Relaxed point defects in NaHf2AgAu2O6 (C2/m)

Each is one defect in a periodic cell, named by the atoms that it adds and removes. Nearby atoms may have rearranged, and its site needn't be the most stable one. Unless it was free, the lattice is the bulk crystal's, which may come from another functional.

O in place of one Au atom (Ag5Au9Hf10Na5O31, charge -3), loosely relaxed in r2SCAN:
60
Lattice="0 -9.848 0 7.7116 0 -6.3494 6.5674 -4.924 6.1539" pbc="T T T"
Hf 7.659 -6.561 -5.776
O 6.658 -4.736 -5.473
O 6.602 -8.251 -5.398
O 6.651 -1.849 -5.231
O 7.657 -6.38 -3.867
Ag 6.162 -4.855 -3.265
Au 9.529 -3.103 -3.264
Ag 9.656 -9.855 -3.234
Au 3.893 -6.792 -3.199
Au 9.831 -6.829 -3.226
Au 6.696 -1.865 -3.191
Au 3.831 -3.159 -3.126
O 12.51 -7.887 -1.311
O 12.442 -11.657 -1.198
O 9.231 -9.901 -1.156
O 9.68 -6.913 -1.165
O 3.978 -6.81 -1.176
O 12.052 -4.996 -1.227
O 9.584 -3.058 -1.235
O 3.599 -9.926 -1.117
O 6.427 -4.93 -1.055
O 3.931 -3.106 -1.079
O 6.767 -1.921 -1.141
O 6.782 -8.049 -1.049
Na 11.37 -9.827 -0.418
Na 8.593 -4.979 -0.368
Hf 11.486 -13.179 -0.175
Hf 8.555 -11.506 -0.075
Na 5.719 -9.882 -0.13
Hf 8.505 -8.273 -0.106
Hf 2.858 -8.244 -0.11
Hf 5.769 -6.619 -0.104
Hf 11.411 -6.567 -0.076
Na 2.874 -4.975 -0.053
Hf 5.71 -3.374 0.009
Hf 2.857 -1.635 0.001
O 10.338 -11.758 0.936
O 10.597 -4.953 0.866
O 2.175 -9.859 1.012
O 7.846 -9.899 1.01
O 4.694 -8.073 0.967
O 10.339 -8.041 0.999
O 2.053 -6.798 1.037
O 7.564 -6.715 1.001
O 4.963 -4.977 1.005
O 4.64 -11.719 1.071
O 1.757 -3.075 1.054
O 7.484 -3.088 1.058
Ag 10.22 -4.977 2.928
Au 4.767 -8.057 3.006
Au 7.615 -6.68 3.025
Ag 4.532 -4.992 3.044
Au 7.543 -12.977 3.119
Au 4.708 -11.631 3.134
Ag 7.47 -9.933 3.137
O 7.624 -12.939 5.145
O 7.666 -6.755 5.052
O 7.345 -9.929 5.27
Hf 6.537 -8.294 6.093
Na 6.556 -4.951 6.079

O in place of one Au atom (Ag5Au9Hf10Na5O31, charge -2, atomic moments summing to 0.9 μB), loosely relaxed in r2SCAN:
60
Lattice="0 -9.848 0 7.7116 0 -6.3494 6.5674 -4.924 6.1539" pbc="T T T"
Hf 7.697 -6.542 -5.857
O 6.623 -4.792 -5.449
O 6.613 -8.138 -5.297
O 6.628 -1.868 -5.222
O 7.913 -6.091 -3.862
Au 9.804 -6.911 -3.267
Ag 6.195 -4.824 -3.288
Ag 9.632 -9.925 -3.249
Au 3.883 -6.768 -3.196
Au 9.547 -3.101 -3.248
Au 6.697 -1.884 -3.182
Au 3.817 -3.163 -3.133
O 12.492 -7.909 -1.313
O 12.486 -11.676 -1.208
O 9.211 -9.903 -1.165
O 9.679 -6.914 -1.208
O 3.959 -6.806 -1.173
O 12.101 -4.975 -1.196
O 9.622 -3.05 -1.221
O 3.586 -9.957 -1.136
O 6.777 -8.036 -1.065
O 6.388 -4.943 -1.095
O 3.919 -3.123 -1.085
O 6.772 -1.936 -1.14
Na 11.35 -9.844 -0.441
Na 8.58 -4.965 -0.368
Hf 2.862 -8.282 -0.166
Hf 14.225 -8.285 -0.229
Na 14.265 -4.927 -0.186
Hf 11.503 -13.155 -0.148
Hf 8.556 -11.511 -0.069
Na 5.717 -9.895 -0.144
Hf 8.495 -8.277 -0.111
Hf 5.758 -6.62 -0.1
Hf 11.397 -6.558 -0.077
Na 2.868 -4.984 -0.026
Hf 5.701 -3.38 0.002
Hf 2.841 -1.661 0.002
O 10.349 -11.732 0.941
O 10.603 -4.941 0.858
O 2.164 -9.871 0.994
O 7.837 -9.898 1.005
O 4.66 -8.075 0.966
O 10.324 -8.021 0.988
O 2.034 -6.869 1.039
O 7.543 -6.73 1.008
O 4.975 -4.981 1.024
O 4.63 -11.732 1.063
O 1.737 -3.089 1.067
O 7.485 -3.106 1.05
Ag 10.212 -4.991 2.914
Au 4.72 -8.05 3.004
Au 7.588 -6.706 3.034
Au 7.542 -12.981 3.113
Au 4.728 -11.644 3.122
Ag 7.481 -9.94 3.136
Ag 4.657 -4.955 3.084
O 7.597 -12.911 5.148
O 7.631 -6.787 5.065
O 7.318 -9.93 5.278

Na in place of one O atom (Ag5Au10Hf10Na6O29, charge +1), loosely relaxed in r2SCAN:
60
Lattice="0 -9.848 0 7.7116 0 -6.3494 6.5674 -4.924 6.1539" pbc="T T T"
Hf 7.69 -6.543 -6.331
Na 7.711 -9.883 -6.171
O 7.021 -4.951 -5.262
O 6.658 -8.005 -5.187
O 6.669 -1.871 -5.196
Ag 9.546 -9.899 -3.186
Au 9.545 -6.9 -3.183
Ag 6.767 -4.936 -3.187
Au 3.999 -3.019 -3.184
Au 9.525 -3.044 -3.16
Au 6.771 -1.803 -3.17
Au 6.752 -8.08 -3.149
Au 4.008 -6.964 -3.08
Ag 3.871 -0.065 -3.133
Na 2.784 -4.971 -1.633
O 12.49 -11.757 -1.213
O 12.537 -8.005 -1.227
O 9.655 -6.844 -1.178
O 12.228 -4.944 -1.163
O 6.858 -11.733 -1.126
O 9.344 -9.884 -1.079
O 6.831 -8.001 -1.101
O 6.478 -4.937 -1.101
O 9.674 -3.066 -1.139
O 3.99 -3.046 -1.136
O 3.61 -9.867 -1.008
O 4.025 -6.92 -0.983
Na 5.78 -9.894 -0.262
Na 11.465 -9.868 -0.152
Hf 14.238 -8.255 -0.209
Hf 11.495 -6.606 -0.21
Hf 11.448 -13.227 -0.083
Na 8.638 -4.942 -0.095
Hf 8.62 -11.474 -0.005
Hf 2.787 -8.301 0.009
Hf 8.622 -8.282 -0.022
Hf 5.83 -6.494 -0.04
Hf 5.762 -3.299 -0.045
Hf 2.865 -1.66 0.024
O 10.731 -4.988 0.922
O 7.846 -9.871 0.999
O 10.421 -8.012 0.967
O 7.575 -6.765 1.023
O 5.103 -4.91 1.039
O 7.53 -3.1 1.034
O 4.647 -11.78 1.074
O 10.394 -11.775 1.052
O 2.114 -9.901 1.059
O 1.724 -6.862 1.123
O 1.765 -3.042 1.14
Na 2.913 -4.964 1.395
Au 4.619 -7.927 2.193
Ag 6.713 -9.697 2.893
Au 7.621 -12.988 3.057
Au 4.687 -11.752 3.109
Au 7.629 -6.784 3.056
Ag 5.225 -4.992 3.194
O 7.665 -12.94 5.091
O 7.244 -9.887 5.082
O 7.688 -6.84 5.079

Na in place of one O atom (Ag5Au10Hf10Na6O29, charge +3), loosely relaxed in r2SCAN:
60
Lattice="0 -9.848 0 7.7116 0 -6.3494 6.5674 -4.924 6.1539" pbc="T T T"
Hf 7.714 -6.534 -6.332
Hf 7.713 -3.313 -6.328
O 7.02 -4.924 -5.274
O 6.648 -7.96 -5.193
O 6.642 -1.895 -5.189
Na 7.901 -9.85 -4.674
Au 9.601 -6.901 -3.259
Au 9.597 -2.946 -3.26
Ag 6.688 -4.922 -3.177
Au 6.626 -7.908 -3.141
Au 6.623 -1.935 -3.137
Ag 10.569 -9.84 -2.999
O 12.576 -11.773 -1.279
O 12.586 -7.911 -1.286
O 9.311 -9.845 -1.237
O 9.697 -6.822 -1.241
O 4.025 -6.582 -1.185
O 12.057 -4.921 -1.225
O 4.029 -3.265 -1.181
O 9.7 -3.027 -1.243
O 6.74 -11.71 -1.124
O 6.751 -7.976 -1.128
O 6.507 -4.918 -1.062
O 3.379 -9.845 -0.838
Hf 2.977 -7.966 -0.288
Hf 2.981 -1.878 -0.289
Hf 8.592 -11.43 -0.193
Hf 8.594 -8.265 -0.176
Na 8.659 -4.922 -0.24
Hf 11.431 -13.169 -0.103
Hf 11.433 -6.526 -0.112
Na 11.434 -9.848 0.026
Hf 5.825 -6.495 0.019
Hf 5.823 -3.349 0.032
Na 5.7 -9.848 0.078
Na 2.884 -4.921 0.088
O 10.354 -11.687 0.92
O 7.885 -9.85 0.921
O 10.36 -8.004 0.923
O 7.615 -12.926 0.967
O 4.598 -11.755 0.996
O 4.6 -7.937 0.989
O 7.608 -6.767 0.969
O 4.999 -4.924 1.046
O 10.727 -4.924 0.955
O 1.803 -6.981 1.062
O 1.807 -2.871 1.061
Au 10.475 -11.543 2.931
Au 10.471 -8.147 2.933
Au 7.711 -12.862 2.968
Au 4.826 -11.77 3.029
Ag 7.693 -9.845 3.046
Au 4.825 -7.912 3.021
Au 7.716 -6.829 2.97
Ag 4.163 -4.92 2.992
Ag 10.161 -4.919 3.04
Na 6.495 -4.922 4.654
O 7.675 -12.862 5.005
O 7.676 -6.83 5.008
O 7.378 -9.847 5.171

Na in place of one O atom (Ag5Au10Hf10Na6O29, charge -1), loosely relaxed in r2SCAN:
60
Lattice="0 -9.848 0 7.7116 0 -6.3494 6.5674 -4.924 6.1539" pbc="T T T"
O 6.674 -8.113 -5.29
O 7.021 -4.965 -5.323
O 6.707 -1.859 -5.222
Ag 9.473 -9.934 -3.19
Au 6.824 -8.302 -3.22
Ag 6.967 -4.748 -3.214
Au 9.54 -3.162 -3.238
Au 6.778 -1.741 -3.181
Au 9.446 -6.823 -3.096
Au 4.772 -6.516 -3.103
Au 3.981 -3.031 -3.147
Ag 4.026 -9.618 -3.045
Na 2.752 -5.265 -1.835
O 12.472 -11.762 -1.24
O 12.498 -8.026 -1.17
O 12.158 -4.979 -1.24
O 9.61 -3.149 -1.213
O 6.837 -11.651 -1.128
O 9.332 -9.818 -1.08
O 6.851 -8.122 -1.128
O 9.616 -6.781 -1.092
O 6.693 -4.736 -1.099
O 4.009 -3.107 -1.115
O 3.606 -9.814 -0.916
Hf 5.818 -6.413 -0.46
O 3.901 -6.848 -0.281
Hf 14.237 -11.498 -0.215
Hf 11.485 -6.583 -0.172
Na 14.251 -4.987 -0.215
Hf 11.407 -13.206 -0.117
Hf 8.662 -11.456 -0.058
Na 5.761 -9.878 -0.127
Na 11.442 -9.863 -0.1
Hf 8.589 -8.269 0.045
Hf 5.805 -3.26 -0.004
Hf 2.85 -1.696 -0.045
Na 8.63 -4.927 0.113
Hf 2.746 -8.347 0.248
O 10.414 -11.738 0.851
O 7.409 -6.786 0.934
O 1.962 -10.073 1.048
O 10.408 -7.975 1.001
O 10.773 -4.957 0.966
O 5.25 -4.919 0.979
O 7.566 -12.845 1.082
O 4.613 -11.751 1.052
O 7.906 -9.884 1.054
Na 3 -5.138 1.1
O 1.805 -3.151 1.059
O 1.555 -6.907 1.235
Au 4.202 -8.253 2.659
Ag 6.574 -9.585 2.84
Au 7.532 -6.8 2.966
Au 7.681 -12.933 3.099
Au 4.668 -11.726 3.085
Ag 5.122 -5.004 3.105
O 7.27 -9.918 5.045
O 7.673 -6.874 4.996
O 7.714 -12.951 5.132
Hf 6.544 -8.29 6.105

Na in place of one O atom (Ag5Au10Hf10Na6O29, charge -3), loosely relaxed in r2SCAN:
60
Lattice="0 -9.848 0 7.7116 0 -6.3494 6.5674 -4.924 6.1539" pbc="T T T"
O 6.864 -4.979 -5.368
O 6.486 -8.046 -5.29
O 6.591 -1.882 -5.307
Au 6.588 -8.081 -3.276
Ag 7.113 -4.777 -3.268
Au 9.496 -3.241 -3.325
Au 6.643 -1.71 -3.293
Ag 9.273 -9.977 -3.25
Au 9.415 -6.725 -3.193
Au 4.567 -5.792 -3.004
O 12.048 -4.998 -1.379
O 12.462 -11.793 -1.335
O 6.699 -11.539 -1.281
O 6.787 -8.048 -1.258
O 12.416 -8.025 -1.253
O 9.502 -3.169 -1.309
O 9.208 -9.799 -1.186
O 9.514 -6.76 -1.177
O 6.745 -4.726 -1.176
O 3.874 -3.029 -1.211
O 3.472 -9.92 -0.833
Hf 5.798 -6.372 -0.466
Na 11.36 -9.88 -0.311
Hf 14.138 -8.329 -0.28
Hf 11.39 -6.552 -0.269
Na 14.103 -5.044 -0.3
Hf 11.31 -13.214 -0.248
Hf 14.189 -11.56 -0.21
O 4.109 -7.269 -0.176
Na 2.855 -5.098 -0.194
Hf 5.731 -3.237 -0.187
Hf 8.543 -11.485 -0.144
Na 5.602 -9.767 -0.12
Hf 8.501 -8.261 -0.095
Hf 2.752 -1.752 -0.011
Na 8.548 -4.885 0.157
Hf 2.6 -8.446 0.27
O 10.351 -11.682 0.658
O 10.715 -4.954 0.843
O 5.046 -4.9 0.763
O 7.401 -12.782 0.853
O 7.773 -9.859 0.921
O 10.282 -7.97 0.904
O 7.285 -6.846 0.897
O 4.567 -11.817 1
O 1.748 -10.174 1.043
O 1.718 -3.281 1.001
O 1.639 -6.712 1.148
Au 4.14 -8.677 2.659
Na 4.425 -5.618 2.792
Au 10.365 -8.007 2.925
Au 4.714 -11.773 3.005
Ag 7.517 -10.001 2.99
Au 7.418 -6.87 2.954
Ag 9.792 -5.165 2.979
Ag 7.051 -4.05 3
Au 9.209 -12.389 3.251
O 7.571 -6.952 4.994
O 7.204 -9.967 5.055
O 7.488 -13.098 5.36

Na in place of one O atom (Ag5Au10Hf10Na6O29, charge +2, atomic moments summing to 0.5 μB), loosely relaxed in r2SCAN:
60
Lattice="0 -9.848 0 7.7116 0 -6.3494 6.5674 -4.924 6.1539" pbc="T T T"
Hf 7.722 -3.324 -6.337
O 7.006 -4.924 -5.294
O 6.655 -7.937 -5.19
O 6.65 -1.914 -5.185
Na 7.834 -9.847 -4.799
Ag 10.293 -9.846 -3.384
Au 9.579 -6.821 -3.245
Au 3.9 -6.659 -3.189
Ag 6.67 -4.921 -3.192
Au 3.895 -3.188 -3.192
Au 9.578 -3.02 -3.248
Au 6.65 -7.911 -3.144
Au 6.645 -1.931 -3.139
O 12.554 -11.764 -1.254
O 9.361 -9.844 -1.254
O 12.562 -7.923 -1.256
O 9.7 -6.791 -1.221
O 12.091 -4.921 -1.191
O 9.705 -3.053 -1.224
O 6.77 -11.709 -1.13
O 6.781 -7.975 -1.136
O 3.996 -6.69 -1.138
O 6.503 -4.92 -1.07
O 4.002 -3.158 -1.139
O 3.439 -9.845 -0.872
Hf 8.623 -11.421 -0.206
Hf 8.623 -8.271 -0.195
Na 8.654 -4.923 -0.193
Hf 11.439 -13.164 -0.089
Na 11.441 -9.847 -0.094
Hf 2.964 -8.044 -0.125
Hf 11.44 -6.529 -0.097
Hf 2.964 -1.8 -0.135
Hf 0.011 -6.522 0.003
Hf 5.825 -6.506 0.014
Na 2.893 -4.921 -0.01
Hf 5.824 -3.339 0.024
Na 5.726 -9.844 0.056
O 10.365 -11.677 0.938
O 7.9 -9.848 0.902
O 10.371 -8.016 0.936
O 7.613 -12.908 0.976
O 4.665 -11.745 1.029
O 4.671 -7.948 1.028
O 7.604 -6.79 0.98
O 5.008 -4.924 1.03
O 10.741 -4.923 0.979
O 1.805 -6.835 1.07
O 1.809 -3.008 1.069
Au 7.718 -12.849 2.986
Ag 7.679 -9.845 3.015
Au 7.723 -6.84 2.989
Ag 4.119 -4.92 2.986
Au 4.788 -11.727 3.065
Au 4.782 -7.965 3.065
Ag 10.215 -4.923 3.064
Na 6.51 -4.923 4.629
O 7.706 -12.876 5.04
O 7.704 -6.822 5.041
O 7.346 -9.847 5.122

Na in place of one O atom (Ag5Au10Hf10Na6O29, charge -4, atomic moments summing to 0.7 μB), loosely relaxed in r2SCAN:
60
Lattice="0 -9.848 0 7.7116 0 -6.3494 6.5674 -4.924 6.1539" pbc="T T T"
O 6.861 -5.012 -5.361
O 6.504 -8.078 -5.327
O 6.594 -1.866 -5.292
Au 6.632 -8.128 -3.32
Ag 7.137 -4.785 -3.251
Au 9.491 -3.279 -3.285
Au 6.661 -1.698 -3.28
Ag 9.257 -9.973 -3.246
Au 9.445 -6.714 -3.218
Au 4.626 -5.849 -3.033
O 12.01 -5.006 -1.363
O 12.457 -11.798 -1.332
O 6.704 -11.537 -1.271
O 6.801 -8.096 -1.318
O 9.491 -3.168 -1.272
O 9.228 -9.826 -1.18
O 12.421 -8.029 -1.221
O 9.536 -6.769 -1.201
O 3.871 -3.02 -1.217
O 6.815 -4.709 -1.138
O 3.448 -9.947 -0.842
Hf 5.822 -6.383 -0.538
Na 11.364 -9.887 -0.3
Na 2.857 -5.131 -0.292
Hf 11.304 -13.222 -0.239
Hf 14.2 -11.566 -0.221
Hf 14.144 -8.334 -0.237
O 4.183 -7.365 -0.164
Hf 11.385 -6.558 -0.249
Hf 5.73 -3.259 -0.208
Hf 8.537 -11.48 -0.106
Na 5.584 -9.755 -0.124
Hf 8.494 -8.255 -0.122
Hf 2.749 -1.78 0.022
Na 8.533 -4.894 0.247
Hf 2.615 -8.458 0.28
O 10.361 -11.683 0.679
O 4.981 -4.932 0.658
O 7.288 -6.861 0.799
O 7.376 -12.769 0.867
O 7.739 -9.838 0.891
O 10.274 -7.981 0.898
O 10.711 -4.954 0.877
O 4.58 -11.837 1.006
O 1.734 -3.317 1.049
O 1.752 -10.177 1.05
O 1.672 -6.698 1.121
Au 4.126 -8.691 2.689
Na 4.467 -5.573 2.769
Au 10.337 -8.011 2.922
Au 4.7 -11.77 3.009
Ag 7.462 -9.844 2.979
Au 7.441 -6.707 2.951
Ag 9.753 -5.017 3.005
Ag 7.011 -4.026 3.003
Au 9.042 -12.224 3.309
O 7.181 -9.955 5.064
O 7.608 -7.023 5.066
O 7.498 -13.121 5.386
Na 6.415 -5.088 5.96

Ag in place of one O atom (Ag6Au10Hf10Na5O29, charge +1), loosely relaxed in r2SCAN:
60
Lattice="0 -9.848 0 7.7116 0 -6.3494 6.5674 -4.924 6.1539" pbc="T T T"
O 6.906 -4.888 -5.343
O 6.65 -1.811 -5.251
O 6.641 -7.956 -5.233
Ag 6.584 -4.875 -3.251
Ag 9.444 -9.847 -3.242
Au 6.76 -7.902 -3.217
Au 9.515 -6.702 -3.243
Au 3.888 -3.055 -3.181
Au 9.538 -3.086 -3.236
Au 6.775 -1.846 -3.244
Au 3.903 -6.807 -3.053
Na 5.678 -9.793 -1.324
O 12.491 -7.918 -1.279
O 6.832 -11.72 -1.198
O 12.438 -11.711 -1.231
O 9.251 -9.823 -1.151
O 6.828 -7.86 -1.172
O 9.631 -6.773 -1.223
O 12.137 -4.875 -1.19
O 9.662 -3.016 -1.189
O 3.471 -9.807 -1.076
O 6.421 -4.888 -1.119
O 3.933 -2.993 -1.145
O 3.998 -6.899 -0.965
Na 11.414 -9.799 -0.319
Hf 14.202 -8.202 -0.264
Na 14.241 -14.754 -0.194
Hf 14.216 -11.397 -0.22
Hf 11.455 -6.544 -0.211
Na 8.594 -4.894 -0.238
Hf 11.4 -13.167 -0.059
Hf 8.593 -11.45 -0.086
Hf 8.598 -8.197 -0.083
Hf 5.706 -3.244 -0.085
Hf 2.725 -8.236 0.008
Hf 5.774 -6.428 -0.027
Hf 2.798 -1.609 -0.014
Na 2.821 -4.901 0.173
O 10.377 -7.971 0.939
O 10.65 -4.933 0.898
O 7.473 -12.862 0.999
O 10.327 -11.712 1.044
O 2.063 -9.849 1.037
O 7.921 -9.825 0.995
O 7.533 -6.726 0.996
O 4.999 -4.837 0.992
O 4.579 -11.752 1.06
O 1.675 -6.756 1.078
O 1.727 -3.025 1.078
Ag 5.779 -9.638 1.701
Au 4.367 -7.565 2.352
Ag 9.974 -4.924 2.908
Au 7.548 -12.93 3.029
Au 7.538 -6.708 3.028
Au 4.618 -11.763 3.105
Ag 4.698 -4.835 3.078
Ag 8.156 -9.839 3.177
O 7.618 -6.756 5.048
O 7.609 -12.895 5.07
O 7.347 -9.829 5.139

Ag in place of one O atom (Ag6Au10Hf10Na5O29, charge +3), relaxed in r2SCAN:
60
Lattice="0 -9.848 0 7.7116 0 -6.3494 6.5674 -4.924 6.1539" pbc="T T T"
O 6.601 -7.917 -5.271
O 7.043 -4.925 -5.326
O 6.593 -1.938 -5.267
Ag 8.388 -9.853 -3.351
Au 9.597 -6.968 -3.304
Ag 6.746 -4.924 -3.251
Au 9.588 -2.875 -3.306
Au 6.577 -7.905 -3.24
Au 6.574 -1.948 -3.236
Ag 10.968 -9.835 -2.748
O 12.58 -11.78 -1.357
O 12.59 -7.909 -1.363
O 9.675 -6.862 -1.289
O 9.678 -2.991 -1.292
O 9.378 -9.849 -1.172
O 6.781 -7.982 -1.21
O 3.981 -6.562 -1.213
O 6.502 -4.921 -1.176
O 12.148 -4.923 -1.247
O 3.986 -3.279 -1.212
O 6.77 -1.864 -1.205
O 3.407 -9.845 -0.859
Hf 2.959 -7.975 -0.319
Na 8.64 -4.924 -0.29
Hf 2.961 -1.868 -0.321
Hf 11.417 -13.171 -0.192
Hf 8.577 -11.456 -0.156
Hf 11.418 -6.528 -0.199
Hf 8.577 -8.244 -0.142
Hf 5.819 -6.5 -0.093
Hf 5.816 -3.349 -0.079
Na 5.677 -9.847 0.056
Na 11.415 -9.856 0.247
Na 2.874 -4.923 0.368
O 10.695 -4.926 0.849
O 4.614 -11.79 0.928
O 10.333 -11.745 0.917
O 7.85 -9.851 0.901
O 10.342 -7.961 0.914
O 4.618 -7.907 0.921
O 7.574 -6.743 0.935
O 7.578 -3.104 0.938
O 1.796 -6.968 1.018
O 5.09 -4.927 0.996
O 1.797 -2.88 1.018
Au 10.424 -11.59 2.921
Au 10.421 -8.107 2.919
Au 4.87 -7.846 2.944
Au 7.628 -13.009 2.967
Au 4.864 -11.836 2.952
Ag 7.717 -9.846 3.028
Au 7.635 -6.688 2.966
Ag 10.146 -4.918 2.969
Ag 4.865 -4.92 3.066
O 7.648 -12.937 5
O 7.649 -6.762 4.999
O 7.406 -9.848 5.136
Na 6.548 -4.924 5.89
Hf 6.571 -11.461 6.098
Hf 6.572 -8.234 6.102

Ag in place of one O atom (Ag6Au10Hf10Na5O29, charge -1), loosely relaxed in r2SCAN:
60
Lattice="0 -9.848 0 7.7116 0 -6.3494 6.5674 -4.924 6.1539" pbc="T T T"
Na 7.615 -9.828 -6.175
O 6.833 -4.904 -5.369
O 6.564 -7.946 -5.241
O 6.592 -1.819 -5.239
Au 9.411 -6.734 -3.255
Ag 6.696 -4.853 -3.291
Au 9.459 -3.062 -3.266
Ag 10.549 -9.549 -3.2
Au 6.601 -8.023 -3.222
Au 3.861 -6.802 -3.155
Au 6.637 -1.729 -3.233
Ag 3.993 -9.841 -3.109
O 12.387 -11.767 -1.25
O 9.326 -9.796 -1.301
O 6.704 -11.585 -1.208
O 6.681 -7.994 -1.19
O 12.396 -7.94 -1.194
O 9.561 -6.687 -1.242
O 12.126 -4.906 -1.191
O 6.441 -4.844 -1.212
O 9.593 -3.09 -1.237
O 3.867 -3.009 -1.21
O 3.901 -6.839 -1.063
O 3.598 -9.794 -1.024
Hf 8.553 -11.386 -0.255
Hf 14.169 -11.398 -0.276
Hf 14.166 -8.209 -0.284
Hf 8.522 -8.234 -0.218
Hf 11.387 -6.539 -0.205
Hf 5.721 -6.413 -0.21
Hf 5.662 -3.213 -0.155
Hf 11.347 -13.172 -0.118
Na 11.341 -9.809 -0.12
Hf 2.666 -8.235 -0.068
Hf 2.746 -1.591 -0.075
Na 8.533 -4.875 -0.004
Na 5.676 -9.832 0.063
Na 2.802 -4.91 0.313
O 7.87 -9.819 0.796
O 7.445 -12.818 0.893
O 10.266 -11.691 0.926
O 10.257 -7.946 0.898
O 7.424 -6.768 0.906
O 10.652 -4.919 0.928
O 5.043 -4.834 0.909
O 4.496 -11.807 0.98
O 2.026 -9.838 0.971
O 1.561 -6.859 1.072
O 1.666 -2.966 1.061
Ag 4.334 -7.361 2.185
Au 7.492 -12.841 2.934
Au 10.365 -7.958 2.922
Au 4.57 -11.851 3.043
Au 5.749 -9.408 2.966
Au 7.419 -6.793 2.958
Ag 8.359 -9.909 3.121
Ag 4.992 -4.818 3.092
O 7.559 -12.882 4.985
O 7.549 -6.749 5.003
O 7.419 -9.825 5.284

Ag in place of one O atom (Ag6Au10Hf10Na5O29, charge -3), loosely relaxed in r2SCAN:
60
Lattice="0 -9.848 0 7.7116 0 -6.3494 6.5674 -4.924 6.1539" pbc="T T T"
O 6.852 -4.925 -5.442
O 6.668 -7.919 -5.272
O 6.657 -1.76 -5.174
Ag 6.482 -4.857 -3.374
Ag 10.202 -9.906 -3.297
Au 6.759 -7.956 -3.258
Au 9.162 -5.588 -3.299
Au 9.524 -2.867 -3.285
Ag 3.994 -9.772 -3.231
Au 6.695 -1.695 -3.164
Au 3.855 -6.667 -2.618
O 12.522 -11.756 -1.319
O 6.456 -4.826 -1.271
O 9.672 -2.944 -1.258
O 3.67 -10.013 -1.236
O 9.266 -9.799 -1.223
O 6.877 -7.986 -1.243
O 12.132 -4.879 -1.159
O 3.864 -3.157 -1.155
O 6.745 -11.594 -1.14
O 12.447 -7.861 -1.122
O 9.629 -6.743 -1.01
Hf 2.733 -8.308 -0.479
Na 11.414 -9.809 -0.341
Hf 5.781 -6.494 -0.266
Na 8.596 -4.866 -0.28
Na 14.211 -14.75 -0.179
Hf 14.169 -8.181 -0.222
Hf 5.705 -3.282 -0.171
Hf 11.408 -13.064 -0.128
Hf 8.632 -11.392 -0.098
Hf 8.625 -8.207 -0.138
Hf 11.395 -6.487 -0.133
Hf 2.803 -1.632 -0.141
Na 5.686 -9.786 0.033
Na 2.804 -4.882 0.243
O 4.47 -7.8 0.342
O 1.854 -6.893 0.617
O 2.092 -9.791 0.744
O 7.532 -3.102 0.844
O 4.564 -11.796 0.939
O 10.369 -11.626 0.892
O 7.411 -6.767 0.911
O 5.04 -4.938 0.855
O 10.642 -4.808 0.888
O 7.907 -9.825 0.969
O 10.403 -8.072 0.983
O 1.682 -2.889 1.033
Ag 3.371 -7.339 2.628
Au 7.49 -13.039 2.853
Au 5.29 -9.077 2.937
Au 7.431 -6.783 2.944
Au 4.727 -11.803 2.989
Au 10.42 -8.163 2.98
Ag 4.384 -4.81 2.993
Ag 7.959 -9.913 3.105
O 7.387 -13.039 4.85
O 7.572 -6.795 4.964
O 7.359 -9.774 5.156
Hf 6.603 -11.439 6.078

Ag in place of one O atom (Ag6Au10Hf10Na5O29, charge +2, atomic moments summing to 0.6 μB), loosely relaxed in r2SCAN:
60
Lattice="0 -9.848 0 7.7116 0 -6.3494 6.5674 -4.924 6.1539" pbc="T T T"
Hf 7.735 -3.326 -6.325
O 7.013 -4.924 -5.281
O 6.657 -7.943 -5.207
O 6.657 -1.9 -5.207
Ag 8.242 -9.851 -4.546
Ag 10.508 -9.843 -3.184
Au 6.676 -7.95 -3.166
Au 9.62 -6.813 -3.244
Au 3.906 -6.703 -3.18
Ag 6.68 -4.926 -3.195
Au 3.906 -3.149 -3.182
Au 9.619 -3.037 -3.244
Au 6.678 -1.905 -3.164
O 12.567 -11.766 -1.254
O 12.575 -7.925 -1.254
O 9.391 -9.846 -1.182
O 9.704 -6.81 -1.219
O 12.072 -4.922 -1.22
O 9.708 -3.037 -1.22
O 6.794 -11.712 -1.144
O 6.802 -7.98 -1.147
O 4 -6.712 -1.136
O 6.503 -4.922 -1.091
O 4.005 -3.134 -1.138
O 3.409 -9.846 -0.831
Hf 8.627 -11.429 -0.17
Hf 8.627 -8.267 -0.159
Na 8.655 -4.924 -0.218
Hf 11.442 -13.171 -0.095
Hf 2.96 -8.036 -0.098
Hf 11.442 -6.525 -0.103
Na 2.901 -4.922 -0.055
Hf 2.96 -1.808 -0.103
Na 5.728 -9.847 -0.001
Na 11.456 -9.848 -0.033
Hf 0.022 -6.521 0.015
Hf 5.829 -6.512 -0.008
Hf 5.828 -3.336 -0.001
O 7.879 -9.849 0.916
O 7.603 -12.928 0.979
O 4.686 -11.743 1.034
O 10.371 -11.699 0.956
O 4.69 -7.953 1.032
O 10.379 -7.997 0.953
O 7.596 -6.769 0.983
O 5.008 -4.925 1
O 10.732 -4.924 0.961
O 1.825 -6.795 1.073
O 1.832 -3.054 1.074
Au 7.693 -12.894 2.994
Ag 7.606 -9.847 3.013
Au 7.697 -6.807 2.997
Ag 4.321 -4.923 2.997
Au 4.847 -11.748 3.066
Au 4.844 -7.948 3.065
Ag 10.137 -4.923 3.053
O 7.727 -12.841 5.037
O 7.728 -6.859 5.037
Na 6.562 -4.926 4.96
O 7.332 -9.847 5.119
